Relaxed surfaces of Y4GaN3 (P63/mmc)

Miller indices refer to the conventional cell with roughly a = 3.5 Å, c = 26.3 Å. A slab's termination, or an adsorbate's site, needn't be the most stable one. Unless it was free, the lattice is the bulk crystal's, which may come from another functional.

A (0001) slab (2 Ga, 6 N and 8 Y atoms), relaxed in r2SCAN with the first 9 atoms held:
16
Lattice="3.4836 0 0 -1.7418 3.0169 0 0 0 39.0811" pbc="T T F"
Y 1.742 1.006 13.18
N 0 2.011 14.674
Y 0 0 15.95
Ga 1.742 1.006 18.344
Y 0 0 20.737
N 0 2.011 22.014
Y 1.742 1.006 23.508
N 0 0 24.887
Y 0 2.011 26.267
Y 0 0 7.665
N 1.742 1.006 8.936
Y 0 2.011 10.431
N 0 0 11.823
N 1.742 1.006 27.745
Y 0 0 29.03
Ga 0 2.011 31.345

A (21-30) slab (18 Ga, 54 N and 72 Y atoms), relaxed in r2SCAN with the first 58 atoms held:
144
Lattice="9.2167 0 0 0 26.1745 0 0 0 27.4629" pbc="T T F"
Y 3.95 1.379 11.831
Ga 3.95 6.544 11.831
Y 3.95 11.708 11.831
N 3.95 15.961 11.831
N 3.95 23.301 11.831
N 5.925 2.874 12.211
N 5.925 10.214 12.211
Y 5.925 14.467 12.211
Ga 5.925 19.631 12.211
Y 5.925 24.795 12.211
N 7.9 0 12.591
Y 7.9 4.15 12.591
Y 7.9 8.937 12.591
N 7.9 13.087 12.591
Y 7.9 17.237 12.591
Y 7.9 22.024 12.591
Y 0.658 1.379 12.971
Ga 0.658 6.544 12.971
Y 0.658 11.708 12.971
N 0.658 15.961 12.971
N 0.658 23.301 12.971
N 2.633 2.874 13.351
N 2.633 10.214 13.351
Y 2.633 14.467 13.351
Ga 2.633 19.631 13.351
Y 2.633 24.795 13.351
N 4.608 0 13.731
Y 4.608 4.15 13.731
Y 4.608 8.937 13.731
N 4.608 13.087 13.731
Y 4.608 17.237 13.731
Y 4.608 22.024 13.731
Y 6.583 1.379 14.112
Ga 6.583 6.544 14.112
Y 6.583 11.708 14.112
N 6.583 15.961 14.112
N 6.583 23.301 14.112
N 8.558 2.874 14.492
N 8.558 10.214 14.492
Y 8.558 14.467 14.492
Ga 8.558 19.631 14.492
Y 8.558 24.795 14.492
N 1.317 0 14.872
Y 1.317 4.15 14.872
Y 1.317 8.937 14.872
N 1.317 13.087 14.872
Y 1.317 17.237 14.872
Y 1.317 22.024 14.872
Y 3.292 1.379 15.252
Ga 3.292 6.544 15.252
Y 3.292 11.708 15.252
N 3.292 15.961 15.252
N 3.292 23.301 15.252
N 5.267 2.874 15.632
N 5.267 10.214 15.632
Y 5.267 14.467 15.632
Ga 5.267 19.631 15.632
Y 5.267 24.795 15.632
Y 2.774 16.909 7.987
Y 2.774 22.353 7.987
N 4.551 15.857 8.622
N 4.551 23.404 8.622
Y 6.595 14.341 8.919
Y 6.595 24.92 8.919
Ga 1.906 19.631 9.111
Y 8.8 17.33 9.201
Y 8.8 21.931 9.201
N 8.482 0.099 9.405
N 8.482 12.988 9.405
N 1.481 16.032 9.565
N 1.481 23.23 9.565
Y 1.184 1.485 9.71
Y 1.184 11.603 9.71
Ga 7.111 19.631 9.926
Y 3.399 14.522 10.061
Y 3.399 24.739 10.061
N 3.186 2.926 10.195
N 3.186 10.161 10.195
Y 5.38 17.219 10.224
Y 5.38 22.042 10.224
Y 5.026 4.106 10.328
Y 5.026 8.981 10.328
N 5.365 13.206 10.376
N 5.365 26.056 10.376
N 7.344 15.919 10.486
N 7.344 23.343 10.486
Y 7.274 1.335 10.807
Y 7.274 11.752 10.807
Y 0.051 14.486 10.971
Ga 3.737 19.631 10.958
Y 0.051 24.776 10.971
N 0.042 2.761 11.159
N 0.042 10.326 11.159
Ga 0.144 19.631 11.169
N 1.975 0.043 11.345
N 1.975 13.044 11.345
Y 1.897 4.171 11.463
Ga 6.472 6.544 11.501
Y 1.897 8.917 11.463
Y 2.016 17.254 11.475
Y 2.016 22.008 11.475
Y 7.2 4.167 15.988
Y 7.2 8.921 15.988
Y 7.32 17.258 15.999
Ga 2.745 19.631 15.962
Y 7.32 22.004 15.999
N 7.241 13.13 16.117
N 7.241 26.132 16.117
Ga 9.073 6.544 16.294
N 9.175 15.848 16.303
N 9.175 23.414 16.303
Y 9.165 1.398 16.492
Ga 5.48 6.544 16.505
Y 9.165 11.689 16.492
Y 1.942 14.422 16.655
Y 1.942 24.84 16.655
N 1.873 2.832 16.977
N 1.873 10.255 16.977
N 3.852 0.119 17.087
N 3.852 12.969 17.087
Y 4.191 17.193 17.134
Y 4.191 22.069 17.134
Y 3.837 4.132 17.239
Y 3.837 8.955 17.239
N 6.031 16.013 17.268
N 6.031 23.248 17.268
Y 5.818 1.435 17.401
Y 5.818 11.652 17.401
Ga 2.106 6.544 17.537
Y 8.033 14.572 17.753
Y 8.033 24.69 17.753
N 7.736 2.944 17.898
N 7.736 10.143 17.898
N 0.735 13.186 18.058
N 0.735 26.075 18.058
Y 0.416 4.243 18.262
Y 0.416 8.844 18.262
Ga 7.31 6.544 18.352
Y 2.621 1.254 18.544
Y 2.621 11.833 18.544
N 4.666 2.77 18.841
N 4.666 10.317 18.841
Y 6.442 3.821 19.476
Y 6.442 9.266 19.476

A (10-12) slab (8 Ga, 24 N and 32 Y atoms), relaxed in r2SCAN with the first 44 atoms held:
64
Lattice="3.4836 0 0 0 26.861 0 0 0 31.8634" pbc="T T F"
N 0 21.802 11.856
Ga 1.742 18 12.012
Y 1.742 9.827 12.192
Y 0 15.442 12.454
N 0 8.145 12.836
Y 0 25.946 12.812
N 1.742 13.972 13.147
Y 1.742 23.032 13.172
Y 1.742 6.676 13.53
Y 0 20.106 13.53
Y 0 12.29 13.792
Ga 0 4.117 13.972
N 1.742 0.315 14.127
N 1.742 10.72 14.462
N 0 24.15 14.462
N 1.742 21.124 14.796
Ga 0 17.322 14.952
Y 0 9.15 15.132
Y 0 1.333 15.394
Y 1.742 14.764 15.394
N 1.742 7.468 15.776
Y 1.742 25.268 15.752
N 0 13.294 16.087
Y 0 22.354 16.112
Y 0 5.998 16.469
Y 1.742 19.428 16.469
Y 1.742 11.612 16.732
Ga 1.742 3.44 16.912
N 0 26.499 17.067
N 0 10.042 17.402
N 1.742 23.473 17.402
N 0 20.447 17.736
Ga 1.742 16.644 17.892
Y 1.742 8.472 18.072
Y 1.742 0.656 18.334
Y 0 14.086 18.334
N 0 6.79 18.716
Y 0 24.591 18.691
N 1.742 12.616 19.027
Y 1.742 21.677 19.052
Y 1.742 5.32 19.409
Y 0 10.934 19.671
Ga 0 2.762 19.851
N 1.742 25.821 20.007
Y 0 21.474 7.821
N 1.742 22.352 8.925
Ga 0 18.591 9.197
Y 1.742 16.075 9.537
N 0 14.681 10.268
Y 0 23.644 10.357
Y 1.742 20.698 10.637
Y 1.742 12.97 10.955
N 1.742 24.725 11.537
N 0 11.449 11.582
N 1.742 9.313 20.282
N 0 22.898 20.326
Y 0 7.792 20.909
Y 0 0.064 21.227
Y 1.742 23.979 21.506
N 1.742 6.081 21.595
Y 0 4.687 22.326
Ga 1.742 2.171 22.667
N 0 25.271 22.938
Y 1.742 26.149 24.042

A (20-23) slab (14 Ga, 42 N and 56 Y atoms), relaxed in r2SCAN with the first 68 atoms held:
112
Lattice="3.4836 0 0 1.7418 53.1256 0 0 0 30.0038" pbc="T T F"
Y 1.742 29.367 12.037
N 3.484 11.868 12.073
N 3.484 35.514 12.079
N 1.742 41.348 12.067
Y 3.484 47.494 12.109
Ga 1.742 18.487 12.197
N 3.484 1.461 12.315
Y 3.484 26.466 12.556
Y 1.742 10.337 12.829
Y 3.484 15.958 12.78
Y 3.484 39.704 12.803
N 3.484 51.584 12.816
Y 1.742 34.084 12.852
Y 1.742 23.576 13.077
N 1.742 48.581 13.318
Ga 3.484 31.555 13.436
Y 1.742 2.548 13.523
N 3.484 8.694 13.565
N 1.742 14.528 13.553
Y 3.484 20.674 13.596
N 1.742 38.174 13.559
Ga 3.484 44.793 13.683
N 1.742 27.767 13.801
Y 1.742 52.772 14.042
Y 1.742 7.265 14.339
Y 3.484 12.885 14.29
N 3.484 24.764 14.303
Y 3.484 36.643 14.315
Y 1.742 42.263 14.266
Y 3.484 49.882 14.563
N 1.742 21.761 14.804
Ga 3.484 4.735 14.922
N 1.742 11.354 15.046
Y 3.484 28.853 15.01
N 3.484 40.834 15.04
N 1.742 35 15.052
Y 1.742 46.98 15.082
Ga 3.484 17.973 15.17
N 1.742 0.947 15.288
Y 1.742 25.952 15.529
Y 3.484 9.824 15.802
Y 1.742 15.444 15.753
Y 3.484 33.57 15.825
Y 1.742 39.19 15.776
N 1.742 51.07 15.789
Y 3.484 23.062 16.049
N 3.484 48.067 16.29
Ga 1.742 31.041 16.408
Y 3.484 2.034 16.496
N 1.742 8.18 16.538
N 3.484 14.014 16.526
N 3.484 37.66 16.532
Y 1.742 20.16 16.568
Ga 1.742 44.279 16.656
N 3.484 27.253 16.774
Y 3.484 52.258 17.015
Y 3.484 41.749 17.239
Y 3.484 6.751 17.312
Y 1.742 12.371 17.263
N 1.742 24.25 17.275
Y 1.742 36.129 17.288
Y 1.742 49.368 17.536
N 3.484 21.247 17.777
Ga 1.742 4.221 17.895
N 3.484 10.84 18.019
Y 1.742 28.34 17.982
N 3.484 34.486 18.024
N 1.742 40.32 18.013
Y 3.484 21.645 7.784
Y 1.742 43.196 8.349
Ga 3.484 45.683 8.539
N 1.742 22.565 8.813
N 3.484 41.862 9.185
Y 1.742 48.133 9.217
Ga 3.484 18.91 9.301
Y 1.742 16.431 9.838
Y 1.742 40.239 9.975
Y 3.484 24.049 10.196
N 3.484 49.09 10.393
N 3.484 15.058 10.643
Ga 1.742 45.366 10.57
Y 1.742 21.099 10.66
N 3.484 38.728 10.689
N 1.742 24.97 11.311
Y 3.484 42.883 11.288
Y 1.742 13.395 11.396
N 3.484 28.313 11.397
Y 1.742 37.136 11.39
Y 1.742 50.517 11.668
N 3.484 22.239 11.8
N 3.484 0.345 18.37
Y 3.484 25.476 18.465
Y 1.742 9.335 18.682
Y 3.484 38.703 18.695
N 3.484 50.618 18.745
Y 1.742 32.989 18.794
Y 1.742 22.51 18.899
Ga 3.484 30.522 19.336
N 3.484 7.737 19.446
N 1.742 37.118 19.397
Y 1.742 1.55 19.536
Ga 3.484 3.983 19.83
N 1.742 26.642 19.835
Y 1.742 51.674 19.844
Y 3.484 35.621 20.12
Y 1.742 6.396 20.226
N 3.484 23.76 20.174
N 1.742 34.009 20.913
Y 3.484 27.823 21.011
Y 1.742 24.777 21.259
Ga 1.742 30.265 21.277
Y 3.484 32.665 21.7

A (0001) slab (6 Ga, 18 N and 24 Y atoms), relaxed in r2SCAN with the first 27 atoms held:
48
Lattice="3.4836 0 0 1.7418 9.0506 0 0 0 39.0811" pbc="T T F"
Y 1.742 1.006 13.18
Y 3.484 4.022 13.18
Y 1.742 7.039 13.18
N 3.484 2.011 14.674
N 1.742 5.028 14.674
N 3.484 8.045 14.674
Y 0 0 15.95
Y 1.742 3.017 15.95
Y 3.484 6.034 15.95
Ga 1.742 1.006 18.344
Ga 3.484 4.022 18.344
Ga 1.742 7.039 18.344
Y 0 0 20.737
Y 1.742 3.017 20.737
Y 3.484 6.034 20.737
N 3.484 2.011 22.014
N 1.742 5.028 22.014
N 3.484 8.045 22.014
Y 1.742 1.006 23.508
Y 3.484 4.022 23.508
Y 1.742 7.039 23.508
N 0 0 24.887
N 1.742 3.017 24.887
N 3.484 6.034 24.887
Y 3.484 2.011 26.267
Y 1.742 5.028 26.267
Y 3.484 8.045 26.267
Y 0.001 0.001 7.666
Y 1.743 3.018 7.666
Y 3.484 6.035 7.666
N 1.741 1.006 8.934
N 3.483 4.023 8.935
N 1.741 7.039 8.934
Y 3.484 2.012 10.43
Y 1.742 5.028 10.43
Y 3.484 8.045 10.43
N 0 0 11.821
N 1.741 3.017 11.821
N 3.483 6.034 11.821
N 1.742 1.033 27.728
N 1.741 7.032 27.707
N 3.483 4.022 27.881
Y 1.742 9.021 28.932
Y 3.484 6.066 29.041
Y 1.742 2.943 29.119
Ga 1.742 6.757 31.434
Ga 3.484 8.664 31.408
Ga 3.484 1.662 31.451
